Relaxed structures from a DFT study of Mg on Zn's site in InGaZnO4 (P2/m); Ga and Zn ordered in rows

They can include metastable forms, forms that only their symmetry keeps from distorting, and reference structures, such as a clean host or a free molecule. Many lattices were held, and may come from another functional. Learned potentials proposed many of the starting structures, and made any amorphous part.

A supercell with the defect (12 Ga, 12 In, 1 Mg, 48 O and 11 Zn atoms), relaxed in r2SCAN:
84
Lattice="1.6403 4.7527 -8.5799 1.5974 -6.6892 -8.6074 -9.9304 5.6838 -0.0275" pbc="T T T"
Ga -1.743 0.905 -17.161
O -0.125 -0.065 -16.962
O -5.001 2.823 -16.866
O -1.76 0.889 -15.017
O -6.627 3.781 -14.917
Ga -5.013 2.812 -14.712
Zn -0.059 -0.03 -14.624
O -3.368 -0.039 -12.769
O -5.011 2.809 -12.766
O -6.666 5.665 -12.777
O 1.619 -2.87 -12.654
O -0.035 -0.015 -12.644
O -1.683 2.834 -12.641
In -6.67 3.761 -11.653
In -0.056 -1.936 -11.646
In -5.014 0.91 -11.631
In -1.708 0.922 -11.617
In 1.613 0.932 -11.626
In -3.351 3.766 -11.617
O -0.08 -3.853 -10.633
O -1.731 -1.01 -10.632
O -3.375 1.856 -10.584
O -5.03 4.714 -10.627
O -6.674 7.566 -10.632
O -5.027 -1.004 -10.528
O 1.609 -0.975 -10.501
O -6.68 1.857 -10.528
O -0.032 1.885 -10.5
O -1.679 4.738 -10.499
Zn -0.055 -3.838 -8.651
Zn -6.646 7.581 -8.651
Ga -5.039 -1 -8.582
Zn -1.699 -0.985 -8.65
Ga 1.609 -0.977 -8.556
Ga -6.681 1.846 -8.584
Mg -3.355 1.868 -8.59
Ga -0.038 1.875 -8.556
Zn -4.996 4.732 -8.645
Ga -1.692 4.74 -8.554
O -3.415 -1.964 -8.379
O -5.063 0.883 -8.393
O 1.579 0.908 -8.352
O -6.705 3.735 -8.378
O 0.002 -1.906 -8.258
O -8.288 0.921 -8.283
O -1.643 0.951 -8.276
O -3.293 3.808 -8.274
O -0.075 3.763 -8.348
O -4.945 6.664 -8.257
O -5.051 -1.012 -6.437
O -6.696 1.84 -6.437
O -3.289 1.906 -6.385
O -0.06 1.865 -6.411
O -8.343 4.698 -6.438
O -1.71 4.725 -6.411
O 0.011 -3.801 -6.314
O -1.638 -0.948 -6.319
O -4.932 4.767 -6.317
O -6.578 7.619 -6.314
Ga -0.018 -1.915 -6.116
Ga -8.303 0.913 -6.142
Ga -1.666 0.937 -6.124
Zn -6.641 3.776 -6.054
Ga -3.316 3.796 -6.122
Ga -4.962 6.652 -6.107
Zn -3.348 -1.931 -6.043
Zn -4.999 0.917 -6.039
Zn -0.006 3.802 -6.029
Zn -8.285 6.632 -6.047
O -0.023 -1.915 -4.173
O -1.681 0.943 -4.182
O -3.32 3.779 -4.181
O -4.96 0.933 -4.066
O -6.613 3.79 -4.073
O -8.254 6.651 -4.066
In -1.675 -0.966 -3.052
In -6.64 1.874 -3.062
In -8.287 4.731 -3.062
In -4.972 4.74 -3.052
In -3.324 1.887 -3.036
In -0.006 1.9 -3.043
O -0.036 -0.015 -2.028
O -4.976 2.839 -1.921
Zn -0.008 -0.006 -0.046

A supercell with the defect (12 Ga, 12 In, 1 Mg, 48 O and 11 Zn atoms), relaxed in HSE06:
84
Lattice="1.6403 4.7527 -8.5799 1.5974 -6.6892 -8.6074 -9.9304 5.6838 -0.0275" pbc="T T T"
Ga -1.746 0.901 -17.172
O -0.134 -0.072 -16.97
O -4.996 2.827 -16.873
O -1.764 0.887 -15.012
O -6.619 3.786 -14.91
Ga -5.009 2.814 -14.705
Zn -0.059 -0.03 -14.616
O -3.369 -0.039 -12.763
O -5.012 2.809 -12.76
O -6.667 5.665 -12.77
O 1.618 -2.87 -12.641
O -0.035 -0.015 -12.631
O -1.683 2.834 -12.628
In -6.669 3.761 -11.653
In -0.056 -1.937 -11.644
In -5.014 0.91 -11.632
In -1.709 0.921 -11.617
In 1.613 0.932 -11.625
In -3.352 3.767 -11.618
O -0.081 -3.854 -10.644
O -1.731 -1.009 -10.643
O -3.376 1.856 -10.595
O -5.029 4.713 -10.64
O -6.674 7.566 -10.644
O -5.026 -1.002 -10.536
O 1.611 -0.974 -10.508
O -6.677 1.858 -10.535
O -0.032 1.885 -10.507
O -1.679 4.739 -10.507
Zn -0.055 -3.839 -8.656
Zn -1.7 -0.985 -8.655
Zn -4.996 4.732 -8.653
Zn -6.647 7.581 -8.657
Ga -5.041 -1.002 -8.592
Ga 1.605 -0.979 -8.565
Ga -6.683 1.845 -8.592
Mg -3.355 1.868 -8.598
Ga -0.043 1.872 -8.565
Ga -1.697 4.736 -8.563
O -3.424 -1.97 -8.388
O -5.07 0.878 -8.399
O 1.57 0.903 -8.361
O -6.714 3.73 -8.385
O -0.084 3.758 -8.356
O 0.006 -1.903 -8.263
O -8.282 0.924 -8.289
O -1.641 0.953 -8.28
O -3.29 3.81 -8.278
O -4.941 6.667 -8.264
O -5.054 -1.015 -6.432
O -6.7 1.838 -6.432
O -3.281 1.911 -6.375
O -0.065 1.863 -6.405
O -8.348 4.695 -6.433
O -1.714 4.722 -6.405
O 0.02 -3.796 -6.307
O -1.63 -0.943 -6.31
O -4.923 4.773 -6.309
O -6.57 7.625 -6.306
Ga -0.015 -1.914 -6.108
Ga -8.299 0.915 -6.133
Ga -1.662 0.938 -6.114
Ga -3.312 3.799 -6.114
Ga -4.958 6.655 -6.1
Zn -3.349 -1.932 -6.035
Zn -4.999 0.918 -6.033
Zn -6.641 3.777 -6.048
Zn -0.006 3.801 -6.021
Zn -8.286 6.632 -6.039
O -0.025 -1.916 -4.165
O -1.681 0.942 -4.175
O -3.321 3.779 -4.174
O -4.96 0.935 -4.054
O -6.613 3.792 -4.061
O -8.256 6.651 -4.054
In -1.675 -0.967 -3.051
In -6.64 1.874 -3.062
In -8.288 4.731 -3.062
In -4.972 4.74 -3.052
In -3.324 1.887 -3.037
In -0.006 1.9 -3.041
O -0.036 -0.016 -2.04
O -4.975 2.839 -1.929
Zn -0.008 -0.006 -0.052

A supercell with the defect (12 Ga, 12 In, 1 Mg, 48 O and 11 Zn atoms), relaxed in PBEsol:
84
Lattice="1.6403 4.7527 -8.5799 1.5974 -6.6892 -8.6074 -9.9304 5.6838 -0.0275" pbc="T T T"
Ga -1.743 0.904 -17.164
O -0.121 -0.062 -16.959
O -5.004 2.821 -16.865
O -1.758 0.89 -15.018
O -6.631 3.78 -14.92
Ga -5.014 2.812 -14.711
Zn -0.06 -0.029 -14.623
O -3.368 -0.039 -12.769
O -5.012 2.81 -12.765
O -6.665 5.665 -12.774
O 1.618 -2.87 -12.656
O -0.035 -0.015 -12.646
O -1.683 2.834 -12.644
In -6.669 3.76 -11.652
In -0.056 -1.936 -11.646
In -5.014 0.909 -11.633
In -1.708 0.922 -11.62
In 1.613 0.932 -11.625
In -3.351 3.767 -11.619
O -0.079 -3.852 -10.631
O -1.73 -1.008 -10.629
O -3.375 1.856 -10.588
O -5.028 4.714 -10.624
O -6.673 7.566 -10.629
O -5.027 -1.005 -10.531
O 1.609 -0.975 -10.502
O -6.68 1.856 -10.53
O -0.032 1.885 -10.502
O -1.68 4.738 -10.501
Zn -0.054 -3.836 -8.652
Zn -6.645 7.581 -8.65
Ga -5.041 -1.003 -8.584
Zn -1.697 -0.985 -8.649
Ga 1.609 -0.978 -8.558
Ga -6.684 1.845 -8.585
Mg -3.356 1.868 -8.59
Ga -0.036 1.874 -8.558
Zn -4.995 4.734 -8.645
Ga -1.691 4.742 -8.555
O -3.413 -1.963 -8.377
O -5.068 0.879 -8.392
O -6.702 3.735 -8.376
O -8.347 6.592 -8.377
O 0.001 -1.907 -8.257
O -8.292 0.92 -8.282
O -1.638 0.947 -8.273
O -3.294 3.816 -8.271
O -0.073 3.764 -8.345
O -4.946 6.664 -8.256
O -5.049 -1.012 -6.438
O -6.695 1.84 -6.438
O -3.291 1.905 -6.386
O -0.057 1.867 -6.411
O -8.341 4.698 -6.44
O -1.707 4.727 -6.41
O 0.008 -3.802 -6.315
O -1.641 -0.949 -6.32
O -4.935 4.766 -6.319
O -6.581 7.618 -6.315
Ga -0.018 -1.915 -6.115
Ga -8.304 0.913 -6.139
Ga -1.664 0.937 -6.122
Zn -6.643 3.775 -6.053
Ga -3.315 3.799 -6.12
Ga -4.962 6.652 -6.107
Zn -3.35 -1.932 -6.043
Zn -5.001 0.916 -6.038
Zn -0.007 3.802 -6.028
Zn -8.287 6.63 -6.046
O -0.022 -1.914 -4.171
O -1.68 0.943 -4.18
O -3.319 3.78 -4.179
O -4.961 0.933 -4.068
O -6.614 3.79 -4.075
O -8.255 6.65 -4.068
In -1.675 -0.966 -3.052
In -6.64 1.874 -3.062
In -8.287 4.73 -3.061
In -4.972 4.739 -3.052
In -3.323 1.887 -3.037
In -0.005 1.9 -3.043
O -0.035 -0.014 -2.026
O -4.976 2.838 -1.923
Zn -0.007 -0.005 -0.046

A supercell with the defect (12 Ga, 12 In, 1 Mg, 48 O and 11 Zn atoms), relaxed in RPBE:
84
Lattice="1.6403 4.7527 -8.5799 1.5974 -6.6892 -8.6074 -9.9304 5.6838 -0.0275" pbc="T T T"
Ga -1.743 0.905 -17.165
O -0.122 -0.064 -16.963
O -5.003 2.824 -16.87
O -1.758 0.891 -15.013
O -6.63 3.779 -14.915
Ga -5.013 2.813 -14.708
Zn -0.06 -0.029 -14.625
O -3.367 -0.036 -12.767
O -5.008 2.809 -12.763
O -6.664 5.667 -12.776
O 1.618 -2.87 -12.661
O -0.037 -0.013 -12.648
O -1.685 2.833 -12.644
In -6.669 3.76 -11.655
In -0.056 -1.936 -11.647
In -5.013 0.91 -11.625
In -1.709 0.922 -11.613
In 1.613 0.932 -11.626
In -3.351 3.764 -11.61
O -0.078 -3.852 -10.628
O -1.731 -1.011 -10.626
O -3.374 1.855 -10.57
O -5.031 4.714 -10.621
O -6.674 7.567 -10.627
O -5.027 -1.007 -10.53
O 1.608 -0.976 -10.503
O -6.682 1.857 -10.529
O -0.032 1.886 -10.502
O -1.678 4.737 -10.499
Zn -0.054 -3.837 -8.649
Ga -5.039 -0.999 -8.585
Zn -1.7 -0.982 -8.647
Ga 1.609 -0.978 -8.561
Ga -6.679 1.844 -8.586
Mg -3.356 1.867 -8.587
Ga -0.04 1.873 -8.56
Zn -4.994 4.731 -8.642
Ga -1.694 4.738 -8.555
Zn -6.646 7.582 -8.649
O -3.412 -1.961 -8.379
O -5.055 0.887 -8.401
O 1.582 0.909 -8.354
O -6.701 3.735 -8.378
O 0 -1.905 -8.262
O -8.288 0.92 -8.287
O -1.65 0.955 -8.287
O -3.294 3.801 -8.284
O -0.072 3.764 -8.347
O -4.946 6.663 -8.262
O -5.049 -1.009 -6.434
O -6.691 1.839 -6.434
O -3.294 1.903 -6.39
O -0.06 1.864 -6.407
O -8.341 4.699 -6.434
O -1.711 4.726 -6.407
O 0.008 -3.802 -6.314
O -1.642 -0.948 -6.319
O -4.934 4.766 -6.316
O -6.581 7.618 -6.314
Ga -0.018 -1.915 -6.116
Ga -8.302 0.913 -6.139
Ga -1.667 0.937 -6.12
Zn -6.641 3.775 -6.058
Ga -3.316 3.795 -6.119
Ga -4.962 6.654 -6.104
Zn -3.35 -1.93 -6.043
Zn -4.997 0.918 -6.035
Zn -0.007 3.801 -6.033
Zn -8.286 6.631 -6.048
O -0.022 -1.914 -4.173
O -1.682 0.945 -4.181
O -3.318 3.777 -4.18
O -4.959 0.931 -4.066
O -6.613 3.79 -4.08
O -8.252 6.652 -4.071
In -1.675 -0.966 -3.055
In -6.639 1.874 -3.061
In -8.287 4.731 -3.063
In -4.971 4.74 -3.054
In -3.324 1.887 -3.032
In -0.005 1.9 -3.045
O -0.036 -0.014 -2.025
O -4.978 2.839 -1.922
Zn -0.008 -0.006 -0.046
